Relaxed structures from a DFT study of an O vacancy near the interface of monoclinic ZrO2(001) on amorphous SiO2

They can include metastable forms and reference structures, such as a clean host or a free molecule. Learned potentials proposed many of the starting structures, and made any amorphous part.

A periodic cell (O177Si39Zr50, charge +2), relaxed in r2SCAN:
266
Lattice="11.5549 0 0 0.1303 11.6515 0 0 0 26.6745" pbc="T T T"
O 0.553 4.106 0.032
O 3.474 11.399 0.048
O 10.594 1.843 0.078
O 2.911 8.694 0.072
O 8.026 8.915 0.091
O 1.196 6.789 0.198
O 6.187 4.173 0.28
O 2.798 2.276 0.476
O 0.607 9.37 0.472
O 7.511 0.265 0.595
O 9.763 5.331 0.557
Zr 5.743 11.475 0.611
O 5.5 7.041 0.761
Zr 3.566 6.812 0.951
Zr 10.09 9.078 0.953
Zr 0.8 2.248 1.208
Zr 7.809 4.53 1.193
Zr 9.196 0.793 1.368
Zr 4.751 3.198 1.351
Zr 2.43 10.172 1.522
Zr 0.148 5.623 1.569
Zr 6.876 8.05 1.641
O 1.198 0.309 1.771
O 8.371 2.721 1.798
O 3.643 4.914 1.756
O 5.903 9.805 1.873
O 10.752 7.423 2.021
O 5.505 1.467 2.358
O 10.198 10.787 2.396
O 0.911 3.808 2.541
O 7.806 6.214 2.451
O 3.309 8.436 2.57
O 10.901 1.758 2.742
O 8.69 8.735 2.712
O 6.341 4.055 2.816
O 1.723 6.32 2.826
O 3.884 11.049 2.779
O 3.533 2.857 3.217
O 10.413 5.163 3.249
O 8.182 0.564 3.273
O 1.241 9.809 3.265
O 5.93 7.644 3.495
Zr 0.338 11.649 3.649
Zr 7.19 2.317 3.672
Zr 2.647 4.645 3.701
Zr 9.571 7.03 3.702
Zr 4.872 9.425 3.742
Zr 3.998 1.06 4.003
Zr 10.934 3.385 4.14
Zr 6.366 5.739 4.147
Zr 1.779 8.005 4.118
Zr 8.729 10.395 4.071
O 1.943 0.782 4.425
O 8.922 3.045 4.534
O 4.357 5.426 4.494
O 6.706 10.113 4.477
O 11.315 7.607 4.598
O 5.888 1.328 5.046
O 1.293 3.664 5.116
O 8.264 5.98 5.128
O 10.608 10.637 5.055
O 3.654 8.316 5.175
O 11.232 1.476 5.364
O 6.649 3.808 5.403
O 2.08 6.116 5.445
O 9.013 8.455 5.379
O 4.404 10.806 5.371
O 3.603 2.089 5.906
O 1.36 9.063 5.948
O 8.333 11.425 5.943
O 10.566 4.434 5.987
O 5.99 6.661 6.073
Zr 1.597 1.751 6.29
Zr 10.92 8.71 6.342
Zr 6.322 11.059 6.309
Zr 8.535 4.096 6.354
Zr 3.954 6.419 6.389
Zr 9.953 0.445 6.704
Zr 5.344 2.765 6.703
Zr 0.772 5.099 6.777
Zr 7.744 7.419 6.779
Zr 3.118 9.742 6.75
O 6.764 9.209 7.141
O 2.136 11.545 7.078
O 9.052 2.291 7.21
O 4.399 4.578 7.176
O 11.412 6.915 7.268
O 6.24 1.08 7.698
O 1.637 3.398 7.744
O 10.935 10.402 7.666
O 8.616 5.715 7.801
O 4.007 8.04 7.8
O 0.081 1.33 8.005
O 7.048 3.659 8.035
O 9.425 8.281 8.037
O 4.809 10.617 7.974
O 2.456 5.968 8.091
O 8.866 0.127 8.57
O 4.256 2.442 8.553
O 2.004 9.391 8.584
O 11.204 4.739 8.701
O 6.685 7.096 8.736
Zr 1.071 11.222 8.913
Zr 7.948 1.917 8.955
Zr 3.328 4.234 8.969
Zr 10.31 6.578 9.04
Zr 5.684 8.891 8.976
Zr 4.706 0.612 9.31
Zr 9.436 9.956 9.346
Zr 0.11 2.904 9.396
Zr 7.099 5.247 9.431
Zr 2.478 7.626 9.466
O 2.69 0.27 9.712
O 7.44 9.604 9.781
O 5.09 4.923 9.921
O 9.693 2.527 10.005
O 0.496 7.16 9.985
O 11.313 10.223 10.239
O 6.594 0.858 10.314
O 1.954 3.251 10.363
O 8.959 5.515 10.486
O 4.403 7.8 10.453
O 0.429 1.023 10.615
O 7.365 3.345 10.612
O 5.155 10.294 10.577
O 2.817 5.634 10.705
O 9.73 8.032 10.696
O 4.298 1.664 11.113
O 9.001 11.051 11.194
O 2.076 8.798 11.258
Zr 2.299 1.177 11.602
O 11.296 3.997 11.561
O 6.677 6.191 11.558
Zr 9.223 3.692 11.727
Zr 4.701 5.941 11.71
Zr 7.084 10.549 11.653
Zr 6.121 2.226 11.849
Zr 0.094 8.331 11.774
Zr 10.66 0.004 11.893
Zr 1.592 4.614 11.98
Zr 3.871 9.478 11.98
Zr 8.475 7.137 12.055
O 3 11.161 12.349
O 7.523 8.778 12.429
O 4.961 3.879 12.599
O 11.053 9.928 12.732
O 1.242 6.709 12.76
O 7.212 0.697 12.943
O 9.659 1.694 12.906
O 2.477 2.901 12.923
O 7.632 3.111 13.135
O 3.881 7.65 13.059
O 5.474 10.586 13.146
O 0.682 0.612 13.22
O 9.243 5.145 13.189
O 10.352 7.299 13.223
O 3.132 5.338 13.403
O 4.718 1.574 13.65
Si 3.946 3.089 13.633
Si 8.249 1.722 13.731
Si 2.592 6.847 13.69
Si 5.016 0.036 14.299
Si 9.847 6.153 14.298
O 1.54 9.836 14.326
Si 0.814 11.328 14.533
O 8.496 6.898 14.848
O 3.899 11.082 15.082
O 10.846 11.087 15.096
O 3.83 3.473 15.152
O 2.211 7.425 15.151
O 8.178 1.685 15.349
O 6.104 0.254 15.454
O 10.654 5.523 15.559
Si 1.584 8.847 15.635
O 1.5 0.334 15.786
O 9.042 9.263 15.943
O 11.598 8.756 16.122
Si 8.489 7.767 16.23
Si 10.481 9.954 16.205
Si 6.862 1.388 16.313
Si 2.922 11.17 16.358
O 5.967 2.74 16.501
Si 4.564 3.574 16.583
O 6.992 7.764 16.743
O 2.49 9.636 16.731
O 4.732 5.16 16.832
Si 10.608 5.882 17.2
O 9.434 6.996 17.3
O 3.477 0.297 17.576
O 3.505 2.953 17.62
O 0.493 6.494 17.562
O 10.513 10.655 17.635
O 7.207 0.778 17.763
O 4.694 7.736 17.758
O 6.418 9.97 17.923
Si 6.172 8.384 17.988
Si 4.361 6.163 18.056
O 10.335 4.704 18.305
Si 3.117 1.626 18.45
O 2.831 6.016 18.483
O 1.549 1.561 18.799
Si 7.114 11.165 18.784
Si 1.365 6.463 18.933
Si 10.202 10.793 19.212
O 5.301 5.659 19.26
O 6.712 7.871 19.431
O 8.583 10.806 19.39
O 1.379 7.911 19.614
O 10.796 0.486 19.724
O 4.059 1.658 19.739
Si 10.94 4.456 19.84
O 0.702 5.392 19.939
Si 0.475 1.489 20.019
O 10.884 9.548 19.994
O 6.043 11.424 19.961
O 11.357 2.939 20.125
Si 6.301 6.504 20.195
O 7.586 5.591 20.453
Si 0.785 9.074 20.544
O 1.877 10.283 20.526
Si 4.911 0.753 20.764
O 9.932 4.842 21.044
O 1.294 1.038 21.362
O 5.932 1.722 21.543
O 5.523 6.83 21.581
Si 8.47 5.025 21.678
Si 2.296 11.343 21.699
O 3.907 11.628 21.659
O 5.304 4.209 22.027
O 0.616 8.584 22.082
O 7.83 3.604 22.202
Si 6.325 3.009 22.413
Si 5.104 5.693 22.652
O 8.434 6.153 22.864
O 1.808 10.672 23.116
O 3.605 5.819 23.171
Si 0.81 9.405 23.462
O 6.091 2.491 23.941
O 6.078 5.819 23.943
O 10.934 9.897 24.015
Si 7.47 6.589 24.109
O 7.212 8.165 24.324
O 10.214 0.688 24.369
O 11.349 2.984 24.448
O 1.705 4.727 24.398
O 8.406 10.432 24.509
O 3.555 1.419 24.61
Si 3.23 5.173 24.613
O 1.37 8.43 24.626
O 10.767 5.493 24.812
Si 9.924 10.836 24.832
Si 4.828 2.425 24.925
O 4.14 3.878 24.999
Si 0.331 4.369 25.097
Si 11.192 1.604 25.229
Si 7.386 9.452 25.309
O 8.193 6.03 25.467
O 1.134 1.045 25.686
O 6.049 10.251 25.721
O 3.477 6.217 25.772
Si 9.771 6.224 25.849
Si 2.767 1.073 25.989
O 10.216 7.741 26.057
Si 1.411 8.267 26.225
O 5.259 1.821 26.389
O 10.061 10.843 26.458

A periodic cell (O177Si39Zr50, charge +2), relaxed in r2SCAN:
266
Lattice="11.5549 0 0 0.1303 11.6515 0 0 0 26.6745" pbc="T T T"
O 10.615 1.866 0.114
O 0.583 4.127 0.058
O 2.924 8.716 0.097
O 8.037 8.891 0.086
O 3.493 11.422 0.069
O 1.217 6.814 0.224
O 6.236 4.191 0.32
O 2.827 2.3 0.503
O 9.761 5.362 0.532
O 0.619 9.393 0.504
O 7.526 0.269 0.622
Zr 5.764 11.473 0.609
O 5.506 7.055 0.782
Zr 3.572 6.823 0.969
Zr 10.102 9.085 0.971
Zr 0.824 2.262 1.238
Zr 7.852 4.533 1.241
Zr 9.216 0.797 1.398
Zr 4.78 3.211 1.374
Zr 2.447 10.188 1.55
Zr 0.155 5.64 1.586
Zr 6.884 8.061 1.657
O 1.218 0.324 1.8
O 8.395 2.721 1.84
O 3.665 4.928 1.785
O 5.912 9.815 1.893
O 10.76 7.434 2.047
O 5.517 1.481 2.382
O 10.217 10.794 2.426
O 7.818 6.227 2.481
O 0.918 3.825 2.567
O 3.317 8.442 2.599
O 8.699 8.745 2.729
O 10.918 1.769 2.767
O 3.895 11.056 2.811
O 6.361 4.06 2.855
O 1.725 6.326 2.856
O 3.541 2.866 3.239
O 10.398 5.164 3.246
O 8.195 0.567 3.3
O 1.256 9.818 3.298
O 5.939 7.649 3.518
Zr 0.217 0.007 3.675
Zr 7.204 2.319 3.704
Zr 2.656 4.652 3.727
Zr 9.574 7.037 3.724
Zr 4.882 9.43 3.767
Zr 4.011 1.07 4.025
Zr 1.787 8.012 4.147
Zr 8.742 10.398 4.096
Zr 10.94 3.397 4.164
Zr 6.371 5.748 4.178
O 1.956 0.792 4.451
O 4.364 5.431 4.528
O 6.716 10.117 4.499
O 8.932 3.05 4.573
O 11.323 7.602 4.63
O 5.897 1.331 5.072
O 1.296 3.671 5.142
O 10.62 10.643 5.081
O 8.271 5.987 5.163
O 3.666 8.317 5.208
O 11.241 1.486 5.378
O 6.661 3.812 5.44
O 9.018 8.458 5.404
O 4.413 10.803 5.401
O 2.086 6.123 5.486
O 3.616 2.098 5.936
O 10.571 4.463 6.007
O 1.371 9.059 5.987
O 8.341 11.429 5.965
O 5.996 6.661 6.108
Zr 1.606 1.763 6.303
Zr 6.332 11.054 6.334
Zr 8.541 4.112 6.392
Zr 3.96 6.425 6.424
Zr 10.927 8.706 6.374
Zr 9.963 0.451 6.721
Zr 5.364 2.763 6.731
Zr 0.763 5.12 6.819
Zr 7.748 7.423 6.815
Zr 3.134 9.735 6.783
O 2.149 11.54 7.095
O 9.079 2.314 7.244
O 4.414 4.582 7.209
O 6.754 9.198 7.162
O 11.417 6.932 7.33
O 6.259 1.079 7.717
O 10.941 10.403 7.689
O 1.644 3.412 7.769
O 4.012 8.037 7.845
O 8.618 5.726 7.86
O 0.098 1.329 8
O 4.818 10.616 7.998
O 7.06 3.676 8.077
O 2.466 5.969 8.144
O 9.416 8.288 8.06
O 8.881 0.144 8.572
O 4.287 2.444 8.587
O 2.011 9.381 8.643
O 11.199 4.745 8.74
O 6.685 7.104 8.794
Zr 1.083 11.227 8.904
Zr 7.972 1.932 8.98
Zr 3.362 4.234 8.988
Zr 5.671 8.886 9.014
Zr 10.287 6.603 9.118
Zr 4.731 0.606 9.33
Zr 0.147 2.909 9.402
Zr 9.4 9.96 9.356
Zr 7.127 5.265 9.503
Zr 2.447 7.607 9.528
O 2.72 0.245 9.714
O 7.41 9.693 9.753
O 5.092 4.929 9.99
O 0.474 7.162 10.048
O 9.721 2.471 10.066
O 6.613 0.874 10.328
O 2.069 3.155 10.349
O 11.309 10.225 10.252
O 4.385 7.783 10.533
O 0.471 1.004 10.586
O 7.4 3.354 10.633
O 8.982 5.504 10.567
O 5.129 10.276 10.613
O 9.684 8.089 10.726
O 2.774 5.618 10.788
O 4.344 1.605 11.166
O 8.995 11.108 11.179
O 11.424 3.812 11.439
O 2.031 8.707 11.363
Zr 2.335 1.107 11.598
Zr 7.074 10.625 11.638
Zr 9.319 3.741 11.736
O 6.676 6.188 11.666
Zr 11.529 8.606 11.661
Zr 4.705 5.934 11.774
Zr 10.617 0.176 11.88
Zr 6.167 2.266 11.865
Zr 1.679 4.412 11.979
Zr 3.88 9.423 12.053
Zr 8.414 7.188 12.383
O 7.482 8.859 12.384
O 2.982 11.08 12.354
O 4.979 3.83 12.646
O 10.991 10.13 12.762
O 7.245 0.798 12.966
O 9.698 1.745 12.989
O 2.525 2.792 12.964
O 9.954 5.084 13.142
O 3.7 7.586 13.119
O 0.706 0.641 13.198
O 7.731 3.233 13.156
O 10.492 7.538 13.226
O 5.501 10.582 13.163
O 0.986 6.17 13.255
O 3.196 5.269 13.422
O 4.752 1.525 13.71
Si 3.987 3.011 13.681
Si 8.274 1.821 13.783
Si 10.926 6.12 13.898
Si 2.542 6.683 13.855
O 1.519 9.818 14.311
Si 5.184 11.646 14.347
O 8.177 6.964 14.362
Si 0.798 11.327 14.499
O 3.941 10.992 15.103
O 10.856 11.125 15.136
O 3.822 3.431 15.182
O 2.164 7.4 15.241
O 8.161 1.744 15.393
O 11.068 5.701 15.449
O 6.147 0.223 15.492
Si 1.542 8.861 15.646
O 9.025 9.171 15.6
O 1.542 0.351 15.711
Si 8.357 7.686 15.794
O 11.551 8.75 16.061
Si 10.381 9.892 16.092
Si 2.921 11.171 16.338
Si 6.866 1.377 16.363
O 6.932 7.822 16.511
O 5.944 2.712 16.554
Si 4.558 3.571 16.611
O 2.428 9.662 16.746
O 4.73 5.164 16.806
O 9.26 6.827 16.848
Si 10.602 5.964 17.032
O 3.49 0.328 17.529
O 3.479 2.992 17.649
O 10.234 10.468 17.572
O 0.259 6.782 17.7
O 4.687 7.743 17.659
O 7.212 0.752 17.806
Si 6.201 8.34 17.846
O 6.445 9.929 17.919
Si 4.264 6.201 17.977
O 10.36 4.715 18.083
O 2.689 6.1 18.225
Si 3.099 1.633 18.428
O 1.528 1.532 18.732
Si 7.09 11.124 18.813
Si 1.291 6.498 18.91
Si 10.133 10.692 19.163
O 5.064 5.693 19.278
O 6.739 7.729 19.256
O 8.535 10.772 19.482
O 10.791 0.389 19.564
Si 10.893 4.42 19.64
O 4.025 1.655 19.725
O 0.699 5.289 19.802
O 1.438 7.835 19.776
Si 0.407 1.449 19.906
O 11.23 2.879 19.932
O 10.881 9.471 19.933
O 5.978 11.393 19.954
Si 6.221 6.452 20.105
O 7.448 5.45 20.333
O 1.834 10.275 20.531
Si 0.762 9.05 20.574
Si 4.867 0.748 20.755
O 9.86 4.838 20.819
O 1.2 1.041 21.284
O 5.896 1.715 21.529
Si 8.425 4.989 21.532
O 5.548 6.837 21.535
O 3.708 0.01 21.653
Si 2.227 11.373 21.675
O 5.311 4.214 22.035
O 7.835 3.576 22.141
O 0.549 8.625 22.125
Si 6.326 2.999 22.39
Si 5.134 5.715 22.629
O 8.42 6.159 22.689
O 1.749 10.733 23.111
O 3.645 5.844 23.186
Si 0.785 9.45 23.492
O 6.117 2.48 23.925
O 6.126 5.865 23.901
Si 7.537 6.617 23.992
O 10.916 9.92 24.073
O 7.289 8.195 24.257
O 10.224 0.721 24.41
O 1.778 4.681 24.42
O 11.359 3.014 24.48
O 3.578 1.453 24.634
Si 3.288 5.183 24.625
O 1.383 8.486 24.649
O 8.4 10.486 24.55
O 10.873 5.55 24.82
Si 4.872 2.438 24.935
Si 9.918 10.877 24.875
O 4.223 3.909 25.02
Si 0.388 4.386 25.117
Si 11.209 1.636 25.263
O 8.289 6.051 25.322
Si 7.404 9.444 25.302
O 1.155 1.081 25.717
O 6.059 10.224 25.735
O 3.493 6.231 25.789
Si 9.819 6.253 25.818
Si 2.792 1.102 26.012
O 10.26 7.768 26.073
Si 1.421 8.296 26.246
O 5.299 1.836 26.402
O 10.062 10.871 26.501

A periodic cell (O177Si39Zr50, charge +1, net moment 1 μB), relaxed in r2SCAN:
266
Lattice="11.5549 0 0 0.1303 11.6515 0 0 0 26.6745" pbc="T T T"
O 0.541 4.118 0.032
O 3.472 11.412 0.047
O 10.592 1.849 0.081
O 2.896 8.708 0.068
O 8.013 8.912 0.079
O 1.186 6.796 0.186
O 6.198 4.187 0.282
O 2.789 2.292 0.469
O 9.742 5.349 0.531
O 0.593 9.38 0.474
O 7.507 0.276 0.589
Zr 5.739 11.485 0.621
O 5.479 7.061 0.763
Zr 3.546 6.824 0.952
Zr 10.076 9.086 0.957
Zr 0.795 2.257 1.217
Zr 7.813 4.535 1.208
Zr 9.19 0.8 1.377
Zr 4.755 3.211 1.359
Zr 2.423 10.184 1.528
Zr 0.132 5.635 1.569
Zr 6.862 8.059 1.647
O 3.637 4.923 1.738
O 1.195 0.323 1.769
O 8.376 2.728 1.806
O 5.901 9.822 1.873
O 10.735 7.431 2.011
O 5.499 1.472 2.359
O 7.793 6.225 2.45
O 10.19 10.795 2.393
O 0.898 3.822 2.535
O 3.303 8.448 2.567
O 10.896 1.764 2.746
O 8.679 8.746 2.71
O 6.336 4.057 2.818
O 1.718 6.336 2.802
O 3.877 11.058 2.78
O 3.524 2.87 3.202
O 10.392 5.172 3.234
O 8.172 0.574 3.27
O 1.231 9.823 3.259
O 5.927 7.664 3.495
Zr 0.2 0.011 3.663
Zr 7.188 2.327 3.687
Zr 2.639 4.663 3.696
Zr 9.561 7.047 3.712
Zr 4.869 9.443 3.754
Zr 3.988 1.076 4.007
Zr 10.925 3.398 4.146
Zr 1.774 8.02 4.121
Zr 8.721 10.407 4.085
Zr 6.362 5.751 4.155
O 1.934 0.789 4.422
O 8.917 3.039 4.547
O 4.35 5.45 4.469
O 6.698 10.135 4.479
O 11.307 7.628 4.589
O 5.884 1.345 5.054
O 1.284 3.687 5.097
O 8.26 6.001 5.126
O 10.601 10.659 5.059
O 3.648 8.34 5.171
O 11.229 1.498 5.377
O 6.649 3.828 5.402
O 2.072 6.139 5.412
O 9.007 8.478 5.374
O 4.401 10.827 5.376
O 3.593 2.11 5.875
O 1.355 9.091 5.939
O 8.325 11.453 5.942
O 10.552 4.458 5.97
O 5.98 6.678 6.062
Zr 1.593 1.77 6.3
Zr 10.911 8.739 6.349
Zr 6.315 11.084 6.326
Zr 8.528 4.097 6.375
Zr 3.941 6.438 6.384
Zr 9.936 0.476 6.738
Zr 5.334 2.779 6.708
Zr 0.763 5.121 6.764
Zr 7.731 7.433 6.788
Zr 3.111 9.764 6.764
O 4.375 4.584 7.126
O 6.761 9.235 7.128
O 2.151 11.579 7.094
O 9.053 2.318 7.248
O 11.415 6.944 7.255
O 6.235 1.094 7.727
O 1.62 3.417 7.707
O 10.925 10.425 7.676
O 8.608 5.728 7.796
O 4.001 8.062 7.795
O 0.078 1.337 8.023
O 7.038 3.661 8.037
O 2.447 5.99 8.038
O 9.419 8.299 8.027
O 4.807 10.647 7.988
O 4.211 2.444 8.492
O 8.836 0.145 8.578
O 1.991 9.421 8.578
O 11.199 4.757 8.666
O 6.674 7.121 8.712
Zr 3.3 4.242 8.941
Zr 1.098 11.262 8.945
Zr 7.9 1.938 9.02
Zr 10.314 6.601 9.037
Zr 5.7 8.939 8.979
Zr 4.703 0.661 9.348
Zr 0.075 2.929 9.41
Zr 7.131 5.262 9.44
Zr 9.451 9.98 9.354
Zr 2.485 7.643 9.458
O 2.706 0.295 9.751
O 5.083 4.91 9.832
O 7.448 9.638 9.772
O 9.668 2.483 10.022
O 0.502 7.162 9.989
O 11.343 10.248 10.25
O 1.923 3.31 10.31
O 6.535 0.914 10.414
O 4.43 7.883 10.435
O 9.026 5.509 10.455
O 0.467 1.057 10.65
O 7.352 3.381 10.644
O 2.768 5.741 10.613
O 5.17 10.333 10.611
O 9.76 8.058 10.672
O 4.229 1.87 11.043
O 9.035 11.066 11.18
O 2.096 8.796 11.268
O 11.258 3.973 11.467
Zr 4.72 6.014 11.517
O 6.765 6.186 11.464
Zr 2.349 1.243 11.664
Zr 9.169 3.669 11.724
Zr 7.11 10.555 11.676
Zr 0.111 8.372 11.764
Zr 10.683 0.039 11.9
Zr 1.5 4.727 11.882
Zr 8.499 7.115 12.022
Zr 3.906 9.467 12.014
Zr 5.965 2.225 12.054
O 3.059 11.17 12.323
O 7.597 8.777 12.405
O 4.907 4.067 12.738
O 11.078 9.96 12.746
O 1.296 6.715 12.768
O 9.683 1.712 12.925
O 2.408 3.05 12.893
O 7.296 0.609 12.982
O 3.87 7.488 13.059
O 0.729 0.653 13.233
O 7.613 3.068 13.183
O 9.265 5.133 13.189
O 10.423 7.279 13.192
O 5.535 10.359 13.215
O 4.848 1.311 13.504
Si 8.269 1.681 13.749
Si 3.625 3.785 13.704
Si 2.571 6.829 13.784
O 2.846 5.228 13.938
Si 9.885 6.158 14.268
Si 5.222 11.562 14.289
O 1.554 9.884 14.355
Si 0.859 11.388 14.552
O 8.546 6.935 14.806
O 3.9 3.175 15.131
O 3.962 10.98 15.107
O 10.888 11.16 15.12
O 2.2 7.496 15.2
O 8.201 1.639 15.374
O 6.15 0.145 15.493
O 10.678 5.548 15.552
Si 1.573 8.91 15.67
O 1.583 0.385 15.783
O 9.047 9.314 15.914
O 11.585 8.809 16.142
Si 8.513 7.805 16.18
Si 10.479 10.015 16.199
Si 6.888 1.304 16.325
Si 2.981 11.177 16.355
O 5.993 2.655 16.568
Si 4.58 3.462 16.561
O 4.685 5.079 16.721
O 7.006 7.782 16.669
O 2.464 9.681 16.785
Si 10.613 5.918 17.183
O 9.441 7.035 17.272
O 3.54 0.293 17.582
O 3.51 2.937 17.644
O 0.49 6.536 17.572
O 10.475 10.707 17.635
O 4.711 7.658 17.68
O 7.25 0.708 17.785
Si 6.177 8.33 17.938
Si 4.359 6.085 17.963
O 6.406 9.917 17.96
O 10.337 4.732 18.285
O 2.836 5.98 18.436
Si 3.137 1.6 18.462
O 1.565 1.505 18.802
Si 7.122 11.111 18.806
Si 1.388 6.455 18.921
O 5.316 5.555 19.147
Si 10.202 10.775 19.22
O 6.721 7.766 19.36
O 8.586 10.744 19.435
O 1.444 7.886 19.64
O 10.794 0.462 19.763
O 4.067 1.643 19.762
Si 10.946 4.452 19.81
O 0.714 5.381 19.921
O 10.924 9.515 19.944
Si 0.48 1.471 20.014
O 6.048 11.393 19.979
O 11.366 2.929 20.072
Si 6.284 6.405 20.114
O 7.564 5.498 20.414
Si 0.816 9.062 20.534
O 1.893 10.285 20.529
Si 4.925 0.733 20.777
O 9.934 4.821 21.018
O 1.301 1.043 21.365
O 5.473 6.756 21.476
O 5.958 1.693 21.556
Si 8.469 5.003 21.652
Si 2.302 11.346 21.705
O 3.915 11.621 21.679
O 5.3 4.168 22.026
O 0.615 8.592 22.076
O 7.839 3.594 22.221
Si 6.336 2.987 22.424
Si 5.091 5.668 22.61
O 8.426 6.177 22.795
O 1.803 10.678 23.118
O 3.601 5.804 23.153
Si 0.799 9.414 23.459
O 6.082 5.85 23.879
O 6.099 2.48 23.952
O 10.92 9.912 23.996
Si 7.476 6.615 24.055
O 7.211 8.189 24.29
O 10.209 0.7 24.37
O 1.714 4.717 24.403
O 11.341 2.995 24.451
O 8.397 10.448 24.506
O 3.555 1.436 24.613
Si 3.236 5.181 24.611
O 1.353 8.442 24.624
O 10.78 5.513 24.8
Si 9.916 10.847 24.83
Si 4.831 2.434 24.934
O 4.161 3.896 24.992
Si 0.332 4.379 25.098
Si 11.188 1.613 25.233
Si 7.377 9.461 25.303
O 8.204 6.048 25.399
O 1.131 1.05 25.675
O 6.042 10.261 25.718
O 3.475 6.238 25.757
Si 9.768 6.243 25.825
Si 2.762 1.085 25.991
O 10.213 7.759 26.042
Si 1.395 8.28 26.226
O 5.257 1.836 26.397
O 10.055 10.849 26.452
